Relaxed structures: amorphous Hf74Ta14Mg12 oxide

A learned potential made each cell by melting and quenching, and DFT then relaxed it at 0 K.

A cell of the glass, with its volume free (Hf25Mg4O64Ta4), relaxed in r2SCAN+rVV10:
97
Lattice="10.6421 0 0 0 10.6421 0 0 0 10.6421" pbc="T T T"
O 3.292 6.141 0.178
O 9.694 4.619 0.266
O 10.173 7.203 0.584
O 0.671 0.997 0.724
Hf 3.283 4.175 0.837
Hf 6.096 0.026 0.867
O 7.339 1.674 0.896
Hf 9.185 0.666 1.029
Mg 4.79 7.447 0.951
O 1.33 4.45 1.088
O 6.835 7.013 1.076
Hf 8.076 3.567 1.206
O 2.939 0.589 1.73
O 7.777 9.852 1.709
O 9.699 2.524 1.752
O 4.881 9.27 1.811
O 8.52 5.545 2.045
Hf 0.047 5.72 1.994
O 6.393 4.147 2.279
O 5.404 1.133 2.556
O 10.122 10.312 2.586
Hf 1.183 0.739 2.655
O 3.758 3.96 2.757
Ta 6.766 6.145 2.848
O 4.86 6.428 2.829
O 1.788 6.431 3.014
O 10.078 7.335 3.288
Hf 8.827 8.95 3.303
Hf 4.066 10.396 3.273
O 1.587 2.464 3.458
Hf 5.318 2.874 3.613
O 2.069 9.764 3.601
O 10.399 4.545 3.663
O 7.169 7.838 3.83
Hf 3.334 5.638 4.029
O 7.497 5.261 4.39
Hf 1.134 8.038 4.447
O 7.767 10.303 4.449
O 9.81 1.774 4.615
O 7.094 2.587 4.564
O 4.048 1.793 4.77
Ta 0.451 3.165 4.783
Mg 9.425 5.694 4.963
O 4.687 9.541 4.982
O 3.005 7.288 5.096
O 9.945 8.991 5.124
O 4.835 4.387 5.201
O 2.102 4.478 5.317
Ta 8.017 1.263 5.435
Hf 6.526 9.024 5.691
O 0.35 6.698 5.824
O 5.597 7.234 6.026
O 1.601 2.055 6.195
Hf 6.624 5.494 6.2
O 1.718 9.201 6.175
Hf 3.453 3.1 6.27
O 10.261 4.222 6.268
O 6.52 0.571 6.435
O 8.299 6.651 6.37
Hf 3.603 8.551 6.612
Hf 9.665 8.006 6.941
O 9.126 1.419 7.048
Hf 1.312 0.312 7.224
O 7.971 9.248 7.193
O 7.55 3.966 7.268
Hf 1.105 5.372 7.339
O 5.367 9.186 7.513
O 4.686 2.422 7.692
Mg 9.349 3.276 7.814
O 2.915 4.594 7.81
O 3.229 10.55 7.755
O 5.503 5.309 7.888
O 3.012 7.142 7.916
O 10.402 9.709 7.986
Hf 5.287 0.48 8.207
O 0.331 7.026 8.336
Hf 8.533 0.247 8.648
Hf 6.199 3.537 8.747
O 0.337 4.065 8.687
Mg 6.719 8.297 8.702
O 6.924 1.681 8.758
O 1.204 1.272 8.913
Ta 4.066 5.975 9.022
O 8.508 7.481 9.041
O 5.271 7.314 9.603
O 6.804 10.054 9.59
O 9.342 1.908 9.748
Hf 0.147 8.48 9.781
O 4.675 4.21 9.994
O 4.569 0.569 10.15
O 7.364 4.497 10.142
O 1.846 9.273 10.244
O 9.437 9.925 10.236
Hf 2.518 0.542 10.319
Hf 0.42 2.989 10.413
O 2.509 2.637 10.529
Hf 8.389 6.273 10.57

A cell of the glass, with its volume free (Hf25Mg4O69Ta6), relaxed in r2SCAN+rVV10:
104
Lattice="10.977 0 0 0 10.977 0 0 0 10.977" pbc="T T T"
Hf 5.939 5.247 0.046
O 7.412 9.708 0.149
O 10.239 3.563 0.181
Hf 10.093 5.786 0.156
Mg 2.687 6.31 0.708
Ta 3.951 9.394 0.769
O 0.933 1.33 0.863
O 5.059 0.159 1.043
Hf 8.382 2.98 1.026
O 9.466 7.535 1.116
O 2.599 8.197 1.16
Hf 1.174 3.378 1.317
O 4.844 6.234 1.329
Hf 0.958 10.28 1.299
O 6.679 3.923 1.515
O 9.883 10.091 1.481
O 7.912 1.253 1.748
O 0.156 5.246 1.794
O 3.173 2.542 1.999
O 2.594 4.861 2.029
Hf 6.892 10.552 2.001
O 5.169 8.875 2.18
O 2.771 10.396 2.515
Hf 4.087 0.902 2.693
O 8.901 3.919 2.888
Hf 9.601 8.538 2.919
O 7.735 9.063 3.047
Hf 5.116 7.092 3.142
O 0.671 8.942 3.114
O 6.829 6.132 3.167
O 1.056 3.391 3.467
O 5.207 3.772 3.548
Ta 3.34 3.878 3.518
O 5.746 0.246 3.554
O 9.364 6.601 3.644
Ta 7.134 4.104 3.675
Hf 10.754 5.221 3.786
O 1.06 0.608 3.968
O 3.787 5.896 4.136
Ta 1.736 9.939 4.343
O 9.558 1.338 4.435
O 3.61 1.89 4.419
O 5.915 8.013 4.833
O 7.321 2.616 4.861
Hf 7.703 7.163 4.882
O 3.509 9.591 4.919
Hf 0.175 2.293 5.003
O 1.076 6.154 4.993
O 9.237 8.553 5.095
Mg 5.531 9.994 5.115
O 7.244 5.159 5.314
O 10.386 4.164 5.437
O 3.005 3.897 5.525
Ta 8.29 1.173 5.883
O 7.115 10.786 5.861
Hf 2.793 5.921 5.971
O 1.249 9.778 6.196
O 1.612 1.569 6.322
Ta 3.552 2.034 6.383
O 4.242 0.321 6.553
Mg 5.993 4.537 6.638
O 9.604 10.697 6.568
O 3.428 7.635 6.658
O 10.206 2.093 6.918
Mg 10.958 5.383 6.947
O 5.239 2.793 6.987
O 8.052 7.1 6.964
Hf 9.419 8.729 7.108
Hf 3.203 9.63 7.148
O 10.917 7.326 7.362
Hf 0.311 0.316 7.506
O 4.433 5.436 7.483
O 7.928 1.845 7.69
O 1.817 5.153 7.679
O 5.172 9.075 7.796
O 7.214 4.317 8.13
O 3.08 2.406 8.358
O 2.161 10.94 8.395
O 9.848 4.742 8.529
Hf 4.453 7.25 8.546
O 10.67 9.588 8.587
Hf 8.081 5.986 8.682
O 8.151 9.298 8.708
Hf 6.272 2.472 8.784
Hf 9.51 2.798 8.759
O 2.68 8.354 8.827
Hf 3.153 4.365 8.975
Hf 0.805 7.84 9.136
O 5.711 0.656 9.223
O 0.119 1.508 9.218
Hf 6.341 9.821 9.317
O 6.29 6.644 9.406
O 9.564 7.254 9.619
Hf 2.034 1.347 9.904
O 5.113 3.76 9.911
O 3.719 5.999 10.015
O 7.95 2.494 10.072
O 4.89 8.696 10.289
O 0.961 6.269 10.411
O 2.117 3.409 10.486
Hf 9.317 9.06 10.621
O 8.075 5.278 10.749
O 0.437 9.071 10.788
O 2.669 10.696 10.959

A cell of the glass, with its volume free (Hf25Mg4O64Ta4), relaxed in r2SCAN+rVV10:
97
Lattice="10.6164 0 0 0 10.6164 0 0 0 10.6164" pbc="T T T"
O 2.437 1.248 0.407
O 3.001 3.991 0.428
O 4.42 6.466 0.388
O 1.776 6.554 0.477
O 7.58 9.129 0.491
O 6.389 1.208 0.637
O 7.686 6.532 0.73
O 10.332 5.06 0.844
Hf 0.866 8.307 1.051
O 0.497 10.471 1.446
Hf 1.595 4.745 1.54
O 0.797 2.655 1.608
O 5.506 3.834 1.66
Mg 7.189 2.692 1.779
Hf 5.972 10.235 1.829
O 3.865 10.487 1.774
O 5.797 8.05 1.939
O 9.769 8.356 2.094
O 8.816 1.559 2.261
Mg 3.916 7.197 2.285
Hf 7.827 7.793 2.262
Hf 2.155 0.973 2.515
O 8.409 4.218 2.578
O 2.026 8.147 2.605
O 3.156 5.334 2.906
O 7.653 9.666 2.989
Hf 9.546 10.377 2.993
Hf 10.022 2.915 3.18
Hf 4.515 3.883 3.433
O 3.37 2.221 3.504
O 5.74 0.699 3.616
O 0.833 4.336 3.571
O 0.362 1.22 3.832
O 8.284 6.651 3.839
O 5.815 5.594 3.939
O 6.437 3.182 4.138
O 4.126 7.887 4.114
O 2.575 10.337 4.08
Ta 7.6 4.82 4.183
O 10.453 9.281 4.513
O 0.819 6.813 4.737
Hf 2.235 8.385 4.723
O 8.709 0.532 4.927
O 8.859 3.257 4.896
Mg 9.671 7.487 4.905
Hf 4.268 0.506 4.964
Hf 1.766 5.151 5.206
Hf 7.076 1.577 5.379
O 3.748 4.497 5.385
Hf 4.77 6.571 5.479
Hf 10.467 0.156 5.949
O 4.902 2.123 5.984
O 8.168 5.28 5.979
O 6.128 10.566 6.027
O 2.878 6.786 6.05
O 1.705 1.085 6.307
O 3.817 9.559 6.264
O 6.14 7.731 6.4
O 0.634 4.125 6.562
O 1.202 9.08 6.679
O 5.806 5.229 6.781
O 9.991 1.902 6.946
Hf 9.157 3.751 6.927
O 9.296 7.29 6.878
O 7.446 2.581 7.251
Hf 4.679 3.648 7.279
Mg 2.497 10.346 7.497
Hf 7.272 6.37 7.598
Hf 5.535 9.393 7.559
O 9.583 9.839 7.595
Ta 1.183 2.405 7.701
O 2.897 2.989 7.786
Ta 0.025 8.085 7.864
O 1.298 6.801 8.299
O 8.858 5.124 8.441
O 4.068 0.118 8.601
O 6.863 0.054 8.599
O 3.833 5.135 8.69
O 4.531 7.899 8.706
O 7.207 8.16 8.673
O 1.251 0.733 8.834
O 5.409 2.987 9.112
O 0.237 3.081 9.274
Hf 7.069 1.868 9.429
O 6.445 5.722 9.389
Hf 3.005 6.77 9.369
Hf 8.484 9.692 9.398
O 10.137 8.391 9.731
O 9.052 0.926 9.944
O 2.306 8.952 10.183
Hf 6.055 7.611 10.387
Ta 3.493 10.394 10.374
Hf 0.345 1.503 10.51
Hf 4.822 4.46 10.455
Hf 8.696 5.069 10.453
O 7.858 3.333 10.591
O 5.165 9.493 10.591

A cell of the glass, with its volume free (Hf25Mg4O64Ta4), relaxed in r2SCAN+rVV10:
97
Lattice="10.5264 0 0 0 10.5264 0 0 0 10.5264" pbc="T T T"
O 6.606 0.712 0.158
O 0.206 1.298 0.301
O 10.192 4.255 0.266
O 1.927 9.695 0.38
O 8.043 5.986 0.618
Hf 5.63 2.473 0.676
O 1.925 3.121 0.762
O 1.782 5.958 0.774
Mg 2.272 1.044 0.88
O 8.674 2.401 0.865
Hf 8.775 7.836 0.976
Hf 3.24 4.622 1.18
O 4.722 6.126 1.158
O 6.529 8.085 1.152
O 8.779 9.885 1.188
O 6.936 3.941 1.288
Hf 2.089 7.929 1.288
O 4.157 1.116 1.54
Ta 0.181 2.832 1.517
Hf 5.591 10.049 1.551
O 3.856 8.888 2.024
Hf 6.519 5.845 2.055
O 0.055 8.339 2.146
O 4.719 3.571 2.248
O 6.547 1.266 2.503
O 1.602 1.85 2.894
Hf 7.944 2.72 2.86
O 9.824 3.882 2.948
O 8.209 7.052 2.869
O 9.656 1.369 2.968
O 2.49 4.243 3.092
Ta 9.915 9.956 3.055
O 2.506 7.07 3.211
Hf 3.622 2.388 3.459
O 7.318 4.589 3.551
O 5.959 9.246 3.617
Mg 9.065 5.519 3.701
O 5.69 6.686 3.86
Hf 4.202 8.051 3.866
O 8.527 9.481 4.172
O 0.791 10.231 4.237
Mg 6.51 0.499 4.313
Hf 1.656 5.563 4.263
O 4.454 0.796 4.5
Hf 7.299 7.89 4.575
O 7.421 2.275 4.75
O 10.421 6.318 4.788
Hf 0.689 1.649 4.948
O 4.881 3.297 4.938
O 2.659 2.353 5.372
Hf 6.669 4.221 5.46
O 7.915 6.103 5.553
O 3.502 8.132 5.649
O 0.641 3.998 5.652
O 9.512 1.143 5.799
O 2.824 5.558 5.802
O 6.361 0.491 6.243
Ta 4.637 1.649 6.261
O 8.514 3.819 6.413
O 6.652 8.33 6.415
Hf 9.773 5.465 6.602
Hf 8.071 1.808 6.892
O 5.822 5.411 6.874
O 1.147 1.405 6.992
O 6.138 2.807 7.014
Hf 2.257 3.901 6.978
O 9.161 7.549 7.162
Hf 3.016 7.073 7.281
O 4.264 0.181 7.591
O 3.784 2.789 7.612
O 0.891 6.239 7.738
Hf 7.219 6.724 7.724
Hf 6.071 9.681 7.846
O 1.874 8.719 7.86
O 4.628 8.019 8.112
O 3.371 5.257 8.231
O 7.638 0.33 8.344
Hf 10.474 8.381 8.343
Hf 5.171 4.152 8.434
O 8.666 5.374 8.449
O 1.064 3.591 8.574
Ta 0.697 1.669 8.745
O 9.24 2.287 8.751
O 10.177 10.312 8.855
O 7.068 8.233 9.076
Hf 3.103 9.692 9.187
O 6.078 5.826 9.311
O 2.4 1.085 9.377
O 6.671 3.098 9.453
Mg 0.792 5.413 9.645
O 3.145 7.689 10.045
Hf 8.595 0.73 10.128
Hf 8.266 4.202 10.116
Hf 5.208 7.486 10.124
O 10.199 7.507 10.084
O 4.934 9.606 10.074
O 4.277 3.627 10.235

A cell of the glass, with its volume free (Hf24Mg4O67Ta6), relaxed in r2SCAN+rVV10:
101
Lattice="10.7847 0 0 0 10.7847 0 0 0 10.7847" pbc="T T T"
O 8.117 9.083 0.313
O 9.249 6.193 0.393
O 7.5 3.28 0.48
O 2.778 8.037 0.565
Ta 9.347 2.546 0.9
O 2.71 1.256 1.236
Hf 6.335 8.908 1.238
Mg 10.09 8.989 1.217
O 0.271 1.79 1.42
O 4.345 5.078 1.392
O 1.885 4.528 1.487
Hf 7.673 5.272 1.45
Hf 0.138 5.558 1.564
O 6.435 6.953 1.562
O 1.167 9.967 1.741
O 8.582 1.078 1.768
Hf 3.438 2.996 1.867
O 9.424 4.099 2.022
O 0.317 7.503 2.002
O 4.619 8.319 2.427
O 4.994 2.049 2.574
Hf 2.495 8.516 2.561
Ta 4.887 6.362 2.754
O 6.503 10.207 2.824
Hf 1.345 0.745 2.981
O 9.172 9.148 3.024
O 6.439 4.868 3.053
O 8.536 6.356 3.143
O 3.076 6.633 3.347
Hf 8.339 0.138 3.527
O 2.375 2.369 3.527
O 3.115 10.404 3.487
O 0.283 5.665 3.679
Hf 4.976 0.384 3.881
Hf 10.099 7.597 3.94
Mg 5.723 3.273 4.024
O 7.123 1.789 4.14
O 10.532 0.566 4.201
O 3.916 4.366 4.197
O 1.222 8.462 4.177
O 5.467 6.589 4.602
Hf 7.559 5.686 4.842
O 9.012 3.981 5.023
O 4.565 1.888 5.116
Ta 2.967 2.923 5.378
O 8.352 0.162 5.547
O 1.096 3.277 5.464
Hf 10.74 4.841 5.46
O 7.358 7.747 5.54
O 3.536 8.118 5.534
Hf 3.646 5.967 5.569
O 6.618 4.059 5.656
O 9.4 6.45 5.683
O 5.486 10.285 5.692
Hf 7.904 2.459 5.857
O 10.248 8.71 5.867
Hf 1.694 8.463 6.144
Hf 10.236 0.05 6.226
Hf 5.506 8.294 6.249
O 1.566 6.284 6.255
O 3.556 4.248 6.694
O 1.421 10.354 6.67
O 2.709 1.914 6.975
O 9.773 1.9 6.954
O 4.862 6.559 7.095
Hf 8.655 7.988 7.11
O 6.835 1.763 7.406
O 10.636 4.694 7.649
O 6.886 9.002 7.753
Hf 5.844 0.03 7.864
Mg 2.817 0.183 7.903
O 7.671 6.316 7.904
O 4.286 9.391 7.892
O 9.348 9.871 7.918
O 2.095 7.903 8.231
Hf 1.046 6.215 8.422
Hf 3.58 3.053 8.476
O 8.358 3.762 8.475
Hf 10.454 2.884 8.576
Mg 5.776 5.793 8.645
O 9.947 7.044 8.63
O 4.43 1.213 8.687
O 5.43 3.824 8.765
O 2.329 4.696 8.886
O 1.293 1.876 9.209
Hf 6.921 2.642 9.333
Ta 8.778 5.54 9.317
O 6.869 0.559 9.62
Ta 3.547 8.48 9.674
O 2.518 10.12 9.681
Hf 8.691 10.407 9.701
O 9.2 1.679 9.836
O 4.128 6.513 9.755
O 7.088 5.554 10.196
O 10.148 4.028 10.28
O 1.192 6.161 10.483
O 5.166 9.121 10.461
O 10.473 10.209 10.506
O 3.489 3.383 10.564
Hf 1.353 0.528 10.736
Ta 2.932 5.266 10.706

A cell of the glass, with its volume free (Hf25Mg4O64Ta4), relaxed in r2SCAN+rVV10:
97
Lattice="10.5545 0 0 0 10.5545 0 0 0 10.5545" pbc="T T T"
O 3.556 8.488 0.017
Hf 8.348 8.599 0.11
O 8.635 0.058 0.377
Hf 7.002 1.555 0.518
O 10.469 4.488 0.686
Hf 1.729 9.178 0.695
O 10.326 8.155 0.763
O 0.431 0.31 0.852
O 5.542 0.191 1.004
O 8.998 2.538 1.118
Hf 3.743 6.737 1.19
O 2.601 2.518 1.275
O 5.942 3.16 1.358
O 5.712 5.793 1.393
O 8.606 6.044 1.426
O 7.449 8.632 1.876
O 2.774 10.206 2.034
O 3.398 5.063 2.239
O 2.047 7.679 2.166
Hf 9.577 0.983 2.325
Hf 9.23 4.3 2.387
O 7.456 0.912 2.491
Hf 7.096 6.81 2.597
O 4.762 8.06 2.553
Mg 6.149 9.876 2.659
Hf 5.066 4.104 2.943
Mg 2.634 1.453 2.963
O 0.232 5.169 3.33
O 0.715 1.175 3.504
O 7.315 4.902 3.474
O 9.011 2.627 3.627
Hf 3.154 8.904 3.565
Mg 2.125 4.662 3.755
O 9.119 7.524 3.769
Hf 0.521 7.159 3.869
O 3.381 3.158 4.047
O 1.133 9.081 4.114
O 9.169 10.455 4.119
O 5.851 2.707 4.251
O 3.259 0.277 4.432
O 2.519 6.57 4.43
Hf 7.45 1.594 4.466
O 6.687 7.304 4.498
O 6.697 10.19 4.673
O 4.911 5.155 4.79
Ta 0.334 0.076 5.091
Hf 8.088 8.71 5.139
Hf 6.871 5.434 5.546
O 3.944 8.662 5.471
Hf 4.386 3.184 5.918
O 0.382 7.072 5.9
O 0.923 4.331 6.028
O 8.506 4.279 6.04
Hf 3.846 6.691 5.957
O 9.803 9.324 6.183
O 5.106 1.285 6.344
O 0.037 1.534 6.252
Hf 3.529 10.511 6.377
O 7.751 1.575 6.52
O 8.328 6.74 6.53
O 1.59 9.958 6.606
O 6.133 3.802 6.74
O 2.823 2.069 6.84
Hf 10.015 5.475 6.753
O 5.675 6.64 6.835
O 7.269 8.956 7.011
O 3.471 4.926 7.084
Hf 6.49 0.172 7.323
Hf 1.055 2.841 7.305
Hf 0.559 8.461 7.533
O 2.635 7.364 7.559
Hf 7.871 3.217 7.753
O 4.73 9.731 7.84
O 9.795 3.995 8.218
Hf 7.077 7.208 8.165
O 0.464 6.418 8.427
O 6.927 5.267 8.719
Ta 2.638 5.804 8.713
O 9.081 1.604 8.822
O 9.379 9.308 8.773
O 1.94 4.011 8.983
O 6.435 0.681 9.22
O 1.193 9.53 9.241
O 0.951 1.838 9.268
O 8.71 6.962 9.478
Ta 10.181 0.287 9.582
O 4.441 3.201 9.604
O 7.293 3.124 9.737
O 6.492 8.425 9.729
O 3.325 0.62 9.785
O 4.252 5.902 9.77
Hf 4.861 9.852 9.902
Ta 2.799 2.379 10.05
Mg 9.907 3.135 9.996
Hf 5.829 4.495 10.205
Hf 10.369 6.295 10.475
O 1.909 6.443 10.472
